Relaxed structures: Y2AgAuTe

Hydrostatic pressure was applied to Y2AgAuTe. The atoms and the lattice relaxed at each pressure.

Y2AgAuTe (P-6m2), relaxed in WC (GPAW):
{"group": "P-6m2", "cell": {"a": 4.549, "c": 7.162}, "sites": [["Ag", "1c", "1/3", "2/3", 0], ["Au", "1e", "2/3", "1/3", 0], ["Te", "1f", "2/3", "1/3", 0.5], ["Y", "2g", 0, 0, 0.2362]]}

Y2AgAuTe (P-6m2), relaxed in TM (VASP):
{"group": "P-6m2", "cell": {"a": 4.531, "c": 7.286}, "sites": [["Ag", "1c", "1/3", "2/3", 0], ["Au", "1e", "2/3", "1/3", 0], ["Te", "1f", "2/3", "1/3", 0.5], ["Y", "2g", 0, 0, 0.2378]]}

Y2AgAuTe (P-6m2), relaxed in r2SCAN (our DFT code):
{"group": "P-6m2", "cell": {"a": 4.565, "c": 7.38}, "sites": [["Ag", "1c", "1/3", "2/3", 0], ["Au", "1e", "2/3", "1/3", 0], ["Te", "1f", "2/3", "1/3", 0.5], ["Y", "2g", 0, 0, 0.2319]]}

Y2AgAuTe (P-6m2), relaxed in HSE06 (our DFT code):
{"group": "P-6m2", "cell": {"a": 4.577, "c": 7.345}, "sites": [["Ag", "1c", "1/3", "2/3", 0], ["Au", "1e", "2/3", "1/3", 0], ["Te", "1f", "2/3", "1/3", 0.5], ["Y", "2g", 0, 0, 0.2331]]}

Y2AgAuTe (P-6m2), relaxed in HISS (our DFT code):
{"group": "P-6m2", "cell": {"a": 4.577, "c": 7.369}, "sites": [["Ag", "1c", "1/3", "2/3", 0], ["Au", "1e", "2/3", "1/3", 0], ["Te", "1f", "2/3", "1/3", 0.5], ["Y", "2g", 0, 0, 0.2316]]}

Y2AgAuTe (started in P-6m2), at 1.5 GPa, relaxed in PBEsol (our DFT code):
{"group": "Amm2", "cell": {"a": 7.096, "b": 4.517, "c": 7.822}, "sites": [["Ag", "2a", 0, 0, 0.3333], ["Au", "2a", 0, 0, 0.6667], ["Te", "2b", 0.5, 0, 0.6666], ["Y", "4c", 0.2374, 0, 0]]}

Y2AgAuTe (P-6m2), at 1.5 GPa, relaxed in WC (GPAW):
{"group": "P-6m2", "cell": {"a": 4.53, "c": 7.078}, "sites": [["Ag", "1a", 0, 0, 0], ["Au", "1c", "1/3", "2/3", 0], ["Te", "1d", "1/3", "2/3", 0.5], ["Y", "2i", "2/3", "1/3", 0.2374]]}

Y2AgAuTe (P-6m2), at 1.5 GPa, relaxed in TM (VASP):
{"group": "P-6m2", "cell": {"a": 4.515, "c": 7.19}, "sites": [["Ag", "1a", 0, 0, 0], ["Au", "1c", "1/3", "2/3", 0], ["Te", "1d", "1/3", "2/3", 0.5], ["Y", "2i", "2/3", "1/3", 0.2389]]}

Y2AgAuTe (started in P-6m2), at 1.5 GPa, relaxed in r2SCAN (our DFT code):
{"group": "Amm2", "cell": {"a": 7.278, "b": 4.545, "c": 7.874}, "sites": [["Ag", "2a", 0, 0, 0.3333], ["Au", "2a", 0, 0, 0.6666], ["Te", "2b", 0.5, 0, 0.6667], ["Y", "4c", 0.2336, 0, 0]]}

Y2AgAuTe (started in P-6m2), at 1.5 GPa, relaxed in HSE06 (our DFT code):
{"group": "Amm2", "cell": {"a": 7.247, "b": 4.557, "c": 7.891}, "sites": [["Ag", "2a", 0, 0, 0.3333], ["Au", "2a", 0, 0, 0.6667], ["Te", "2b", 0.5, 0, 0.6666], ["Y", "4c", 0.2348, 0, 0]]}

Y2AgAuTe (started in P-6m2), at 3 GPa, relaxed in PBEsol (our DFT code):
{"group": "Amm2", "cell": {"a": 7.022, "b": 4.5, "c": 7.791}, "sites": [["Ag", "2a", 0, 0, 0.3333], ["Au", "2a", 0, 0, 0.6667], ["Te", "2b", 0.5, 0, 0.6666], ["Y", "4c", 0.2385, 0, 0]]}

Y2AgAuTe (P-6m2), at 3 GPa, relaxed in WC (GPAW):
{"group": "P-6m2", "cell": {"a": 4.512, "c": 7.003}, "sites": [["Ag", "1c", "1/3", "2/3", 0], ["Au", "1e", "2/3", "1/3", 0], ["Te", "1f", "2/3", "1/3", 0.5], ["Y", "2g", 0, 0, 0.2384]]}

Y2AgAuTe (P-6m2), at 3 GPa, relaxed in TM (VASP):
{"group": "P-6m2", "cell": {"a": 4.499, "c": 7.107}, "sites": [["Ag", "1a", 0, 0, 0], ["Au", "1c", "1/3", "2/3", 0], ["Te", "1d", "1/3", "2/3", 0.5], ["Y", "2i", "2/3", "1/3", 0.2398]]}

Y2AgAuTe (started in P-6m2), at 3 GPa, relaxed in r2SCAN (our DFT code):
{"group": "Amm2", "cell": {"a": 7.195, "b": 4.526, "c": 7.841}, "sites": [["Ag", "2a", 0, 0, 0.3333], ["Au", "2a", 0, 0, 0.6666], ["Te", "2b", 0.5, 0, 0.6667], ["Y", "4c", 0.2352, 0, 0]]}

Y2AgAuTe (started in P-6m2), at 3 GPa, relaxed in HSE06 (our DFT code):
{"group": "Amm2", "cell": {"a": 7.152, "b": 4.539, "c": 7.865}, "sites": [["Ag", "2a", 0, 0, 0.3333], ["Au", "2a", 0, 0, 0.6666], ["Te", "2b", 0.5, 0, 0.6668], ["Y", "4c", 0.236, 0, 0]]}

Y2AgAuTe (started in P-6m2), at 3 GPa, relaxed in HISS (our DFT code):
{"group": "Amm2", "cell": {"a": 7.166, "b": 4.54, "c": 7.872}, "sites": [["Ag", "2a", 0, 0, 0.3334], ["Au", "2a", 0, 0, 0.6665], ["Te", "2b", 0.5, 0, 0.6668], ["Y", "4c", 0.2343, 0, 0]]}

Y2AgAuTe (started in P-6m2), at 6 GPa, relaxed in PBEsol (our DFT code):
{"group": "Amm2", "cell": {"a": 6.896, "b": 4.468, "c": 7.734}, "sites": [["Ag", "2a", 0, 0, 0.3333], ["Au", "2a", 0, 0, 0.6667], ["Te", "2b", 0.5, 0, 0.6666], ["Y", "4c", 0.2401, 0, 0]]}

Y2AgAuTe (P-6m2), at 6 GPa, relaxed in WC (GPAW):
{"group": "P-6m2", "cell": {"a": 4.481, "c": 6.873}, "sites": [["Ag", "1c", "1/3", "2/3", 0], ["Au", "1e", "2/3", "1/3", 0], ["Te", "1f", "2/3", "1/3", 0.5], ["Y", "2g", 0, 0, 0.2401]]}

Y2AgAuTe (started in P-6m2), at 6 GPa, relaxed in TM (VASP):
{"group": "Amm2", "cell": {"a": 6.968, "b": 4.468, "c": 7.742}, "sites": [["Ag", "2a", 0, 0, "1/3"], ["Au", "2a", 0, 0, 0.6666], ["Te", "2b", 0.5, 0, 0.6667], ["Y", "4c", 0.2412, 0, 0]]}

Y2AgAuTe (started in P-6m2), at 6 GPa, relaxed in r2SCAN (our DFT code):
{"group": "Amm2", "cell": {"a": 7.049, "b": 4.495, "c": 7.782}, "sites": [["Ag", "2a", 0, 0, 0.3333], ["Au", "2a", 0, 0, 0.6667], ["Te", "2b", 0.5, 0, 0.6666], ["Y", "4c", 0.2374, 0, 0]]}

Y2AgAuTe (started in P-6m2), at 6 GPa, relaxed in HISS (our DFT code):
{"group": "Amm2", "cell": {"a": 6.92, "b": 4.539, "c": 7.856}, "sites": [["Ag", "2a", 0, 0, 0.3333], ["Au", "2a", 0, 0, 0.6668], ["Te", "2b", 0.5, 0, 0.6665], ["Y", "4c", 0.2333, 0, 0]]}
